Relaxed point defects in LuYO4 (Cm)

Each is one defect in a periodic cell, named by the atoms that it adds and removes. Nearby atoms may have rearranged, and its site needn't be the most stable one. Unless it was free, the lattice is the bulk crystal's, which may come from another functional.

Sr in place of one Y atom (Lu11O44SrY10, charge +1), loosely relaxed in r2SCAN:
66
Lattice="-0.6314 -7.2992 6.0705 -7.4013 0 6.0824 -2.7535 -9.1239 -6.0645" pbc="T T T"
O -2.957 -9.137 -3.887
Y -4.022 -10.958 -3.29
Y -3.998 -7.303 -3.305
O -4.695 -9.131 -1.911
O -1.383 -3.619 -1.925
O -2.633 -10.992 -1.275
O -6.051 -9.181 -1.329
O -2.705 -7.284 -1.261
Lu -6.773 -7.41 -0.099
Lu -3.374 -12.794 0.02
Lu -6.779 -10.964 0.012
Lu -3.336 -9.141 -0.02
Lu -3.42 -5.451 -0.015
O -4.629 -14.547 0.449
O -4.58 -10.941 0.442
O -8.011 -9.122 0.445
O -4.652 -7.308 0.548
O -1.246 -5.429 0.466
O -1.263 -1.861 0.459
O -6.786 -14.65 2.244
O -6.7 -11.098 2.205
O -3.277 -9.146 2.178
O -3.353 -5.399 2.229
O -3.42 -1.84 2.247
O -3.394 -12.765 2.257
O -6.808 -3.706 2.309
Y -4.6 -10.958 2.716
O -6.573 -7.446 2.671
Y -7.966 -12.819 2.754
Y -4.299 -7.275 2.806
Y -1.19 -5.411 2.787
Y -4.627 -3.648 2.804
Sr -8.151 -9.3 2.896
Y -8.052 -5.467 2.909
O -8.738 -14.614 4.118
O -5.331 -12.79 4.142
O -5.397 -9.067 4.069
O -6.38 -8.023 4.078
O -2.019 -7.287 4.071
O -5.319 -5.455 4.141
O -5.392 -1.827 4.114
O -8.768 -7.231 4.215
O -1.958 -3.64 4.161
O -8.665 -11.214 4.303
O -3.37 -10.907 4.746
O -10.063 -14.592 4.782
O -6.671 -12.838 4.763
O -6.653 -5.437 4.778
O -3.309 -3.652 4.762
O -6.717 -1.823 4.775
O -3.277 -7.304 4.868
Lu -4.026 -9.126 6.105
Lu -0.678 -7.297 6.059
Lu -7.447 -7.207 6.113
Lu -4.04 -5.464 6.077
Lu -7.407 -3.623 6.084
Lu -7.436 -11.141 6.183
O -8.453 -9.171 6.432
O -5.307 -10.92 6.528
O -5.285 -7.339 6.544
O -5.258 -3.665 6.525
O -8.549 -12.985 6.731
O -7.447 -7.264 8.331
O -7.394 -3.618 8.325
Y -8.558 -9.14 8.844
Y -5.263 -7.318 8.841

Sr in place of one Y atom (Lu11O44SrY10, atomic moments summing to 0.9 μB), loosely relaxed in r2SCAN:
66
Lattice="-0.6314 -7.2992 6.0705 -7.4013 0 6.0824 -2.7535 -9.1239 -6.0645" pbc="T T T"
O -2.889 -9.123 -3.882
Y -3.969 -10.943 -3.284
Y -3.985 -7.313 -3.301
O -4.694 -9.125 -1.924
O -1.365 -3.634 -1.939
O -2.644 -10.964 -1.301
O -6.035 -9.134 -1.294
O -2.649 -7.287 -1.298
Lu -3.389 -12.776 -0.018
Lu -6.769 -10.951 0.009
Lu -3.364 -9.129 -0.02
Lu -6.763 -7.317 -0.005
Lu -3.38 -5.475 -0.012
O -4.631 -14.586 0.445
O -4.576 -10.943 0.444
O -8 -9.129 0.379
O -4.567 -7.3 0.446
O -1.225 -5.451 0.488
O -4.606 -3.666 0.536
O -1.249 -1.847 0.463
O -3.388 -12.8 2.232
O -6.683 -11.075 2.194
O -6.679 -7.172 2.185
O -3.381 -5.453 2.247
O -6.783 -14.618 2.26
O -3.413 -9.127 2.253
O -6.793 -3.651 2.273
O -3.39 -1.822 2.269
Y -4.575 -11.004 2.742
Y -4.566 -7.249 2.734
Y -7.979 -12.781 2.775
Sr -7.999 -9.129 2.833
Y -7.985 -5.483 2.787
Y -1.22 -5.456 2.799
Y -4.618 -3.643 2.816
O -8.742 -14.584 4.135
O -2.015 -7.319 4.131
O -1.968 -3.642 4.128
O -5.367 -1.834 4.132
O -5.315 -12.786 4.151
O -8.688 -11.052 4.206
O -8.693 -7.194 4.214
O -5.32 -5.463 4.158
O -6.026 -8.361 4.398
O -5.92 -9.74 4.526
O -10.078 -14.598 4.775
O -6.66 -12.79 4.767
O -3.339 -10.91 4.763
O -3.355 -7.362 4.773
O -6.667 -5.459 4.771
O -3.299 -3.655 4.775
O -6.71 -1.836 4.752
Lu -7.408 -11.021 6.108
Lu -4.005 -9.139 6.143
Lu -0.638 -7.3 6.058
Lu -7.415 -7.231 6.112
Lu -4.025 -5.48 6.083
Lu -7.405 -3.636 6.079
O -8.532 -9.123 6.486
O -5.255 -3.665 6.532
O -8.634 -12.781 6.551
O -5.253 -7.32 6.603
O -7.405 -3.642 8.325
O -7.431 -7.286 8.352
Y -8.627 -9.122 8.856
Y -5.252 -7.298 8.895

Sr in place of one Y atom (Lu24O96SrY23, charge -1), relaxed in r2SCAN:
144
Lattice="6.7699 10.9487 -0.0119 -6.7699 10.9487 0.0119 5.507 0 12.129" pbc="T T T"
Lu -3.38 9.121 0.008
Lu -6.759 10.949 0.013
Lu -3.38 12.776 0.008
O 2.146 3.675 0.441
O 5.541 9.096 0.439
O -4.592 10.949 0.378
O 5.541 12.801 0.439
O 2.147 18.223 0.442
O -1.222 5.49 0.47
O 2.168 7.303 0.464
O -1.187 9.132 0.453
O 2.172 10.949 0.468
O -1.187 12.767 0.452
O 2.168 14.595 0.464
O -1.222 16.408 0.47
O -0.011 3.656 2.237
O 3.389 5.491 2.237
O 0.013 7.29 2.242
O -3.301 8.972 2.205
O 3.379 9.127 2.238
O 0.003 10.949 2.248
O 6.64 10.949 2.188
O 3.38 12.771 2.237
O -3.301 12.927 2.205
O 0.012 14.608 2.241
O 3.389 16.406 2.236
O -0.01 18.242 2.237
Y 2.172 3.664 2.757
Y -1.214 5.474 2.775
Y 2.177 7.303 2.772
Y -1.202 9.107 2.773
Y 5.552 9.126 2.755
Y 2.17 10.949 2.773
Y -1.202 12.791 2.772
Y 5.553 12.772 2.755
Y 2.177 14.594 2.772
Y -1.214 16.425 2.775
Y 2.172 18.233 2.758
Sr -4.567 10.949 2.872
O 1.439 5.482 4.137
O 4.809 7.293 4.129
O 1.43 9.124 4.132
O -1.957 10.949 4.131
O 4.805 10.949 4.141
O 1.43 12.774 4.132
O 4.809 14.605 4.129
O 1.439 16.416 4.138
O 1.427 1.964 4.206
O -1.924 7.278 4.163
O -1.924 14.62 4.162
O 1.427 19.935 4.206
O 3.492 3.659 4.75
O 0.096 5.466 4.761
O 3.47 7.299 4.762
O 0.094 9.117 4.773
O 6.84 9.102 4.766
O 3.463 10.949 4.769
O 0.093 12.781 4.773
O 6.84 12.795 4.766
O 3.47 14.598 4.762
O 0.096 16.431 4.761
O 3.492 18.238 4.751
O -3.198 10.949 4.946
Lu 2.768 1.843 6.077
Lu 2.757 5.473 6.064
Lu -0.622 7.286 6.078
Lu 6.136 7.307 6.059
Lu 2.74 9.128 6.069
Lu -0.663 10.949 6.069
Lu 6.144 10.949 6.055
Lu 2.74 12.769 6.069
Lu -0.622 14.612 6.078
Lu 6.136 14.59 6.058
Lu 2.757 16.425 6.065
Lu 2.768 20.055 6.077
O 4.918 5.482 6.539
O 1.538 7.295 6.547
O 4.903 9.131 6.542
O 1.51 10.949 6.547
O 8.311 10.949 6.521
O 4.903 12.767 6.542
O 1.539 14.602 6.547
O 4.919 16.415 6.539
O 1.531 3.667 6.563
O -1.83 9.087 6.568
O -1.829 12.811 6.568
O 1.531 18.232 6.563
O 2.761 1.828 8.316
O 2.757 5.476 8.315
O -0.623 7.28 8.328
O 6.136 7.312 8.308
O 2.745 9.129 8.317
O -0.649 10.949 8.322
O 6.149 10.949 8.299
O 2.746 12.769 8.317
O -0.624 14.618 8.328
O 6.135 14.586 8.308
O 2.757 16.42 8.316
O 2.761 20.07 8.316
Y 4.931 1.835 8.846
Y 4.924 5.485 8.835
Y 1.542 7.296 8.848
Y 8.309 7.299 8.833
Y 4.918 9.132 8.836
Y 8.319 10.949 8.824
Y 4.919 12.765 8.836
Y 1.541 14.601 8.848
Y 8.307 14.599 8.833
Y 4.924 16.413 8.835
Y 4.931 20.062 8.846
Y 1.522 10.949 8.855
O 4.181 3.664 10.185
O 7.57 5.482 10.185
O 4.185 7.304 10.19
O 0.789 9.107 10.185
O 7.583 9.127 10.178
O 4.2 10.949 10.182
O 10.957 10.949 10.177
O 0.788 12.791 10.185
O 7.582 12.771 10.178
O 4.185 14.594 10.19
O 7.57 16.416 10.185
O 4.182 18.234 10.186
O 2.844 3.658 10.82
O 6.228 5.489 10.809
O 2.846 7.297 10.823
O -0.545 9.108 10.827
O 6.243 9.124 10.808
O 2.86 10.949 10.815
O 9.618 10.949 10.811
O -0.546 12.79 10.827
O 6.242 12.774 10.808
O 2.846 14.601 10.822
O 6.228 16.409 10.809
O 2.845 18.239 10.82
Lu 5.499 3.661 12.121
Lu 2.122 5.474 12.131
Lu 8.892 5.475 12.119
Lu 5.512 7.305 12.122
Lu 8.896 9.123 12.115
Lu 5.517 10.949 12.124
Lu 8.895 12.774 12.115
Lu 5.512 14.593 12.122
Lu 5.5 18.237 12.121
